Relaxed crystal structures

Hf2ZrB4C (R-3m), relaxed in r2SCAN:
{"group": "R-3m", "cell": {"a": 3.188, "c": 29.181}, "sites": [["Zr", "3a", 0, 0, 0], ["Hf", "6c", 0, 0, 0.1219], ["B", "6c", 0, 0, 0.3932], ["B", "6c", 0, 0, 0.2716], ["C", "3b", 0, 0, 0.5]]}

ScHf2ZrC4 (R-3m), relaxed in r2SCAN:
{"group": "R-3m", "cell": {"a": 3.299, "c": 32.369}, "sites": [["Sc", "3a", 0, 0, 0], ["Zr", "3b", 0, 0, 0.5], ["Hf", "6c", 0, 0, 0.2512], ["C", "6c", 0, 0, 0.1246], ["C", "6c", 0, 0, 0.3767]]}

Hf2ZrB2C2 (R-3m), relaxed in r2SCAN:
{"group": "R-3m", "cell": {"a": 3.243, "c": 26.67}, "sites": [["Zr", "3a", 0, 0, 0], ["Hf", "6c", 0, 0, 0.4332], ["B", "6c", 0, 0, 0.1645], ["C", "6c", 0, 0, 0.2811]]}

ScHf2ZrC3N (R3m), relaxed in r2SCAN:
{"group": "R3m", "cell": {"a": 3.276, "c": 32.145}, "sites": [["Sc", "3a", 0, 0, 0], ["Zr", "3a", 0, 0, 0.4994], ["Hf", "3a", 0, 0, 0.2507], ["Hf", "3a", 0, 0, 0.7482], ["C", "3a", 0, 0, 0.1244], ["C", "3a", 0, 0, 0.3746], ["C", "3a", 0, 0, 0.877], ["N", "3a", 0, 0, 0.6232]]}

Hf2ZrB4N (R-3m), relaxed in r2SCAN:
{"group": "R-3m", "cell": {"a": 3.15, "c": 29.296}, "sites": [["Zr", "3a", 0, 0, 0], ["Hf", "6c", 0, 0, 0.1195], ["B", "6c", 0, 0, 0.3934], ["B", "6c", 0, 0, 0.2709], ["N", "3b", 0, 0, 0.5]]}

Hf2ZrB2C2 (R3m), relaxed in r2SCAN:
{"group": "R3m", "cell": {"a": 3.242, "c": 26.678}, "sites": [["Hf", "3a", 0, 0, 0], ["Hf", "3a", 0, 0, 0.4321], ["Zr", "3a", 0, 0, 0.5668], ["B", "3a", 0, 0, 0.1633], ["B", "3a", 0, 0, 0.834], ["C", "3a", 0, 0, 0.2832], ["C", "3a", 0, 0, 0.7176]]}

Hf2ZrB4P (P-6m2), relaxed in r2SCAN:
{"group": "P-6m2", "cell": {"a": 3.243, "c": 10.459}, "sites": [["Zr", "1a", 0, 0, 0], ["Hf", "2g", 0, 0, 0.3292], ["B", "2h", "1/3", "2/3", 0.1672], ["B", "2i", "2/3", "1/3", 0.1709], ["P", "1d", "1/3", "2/3", 0.5]]}
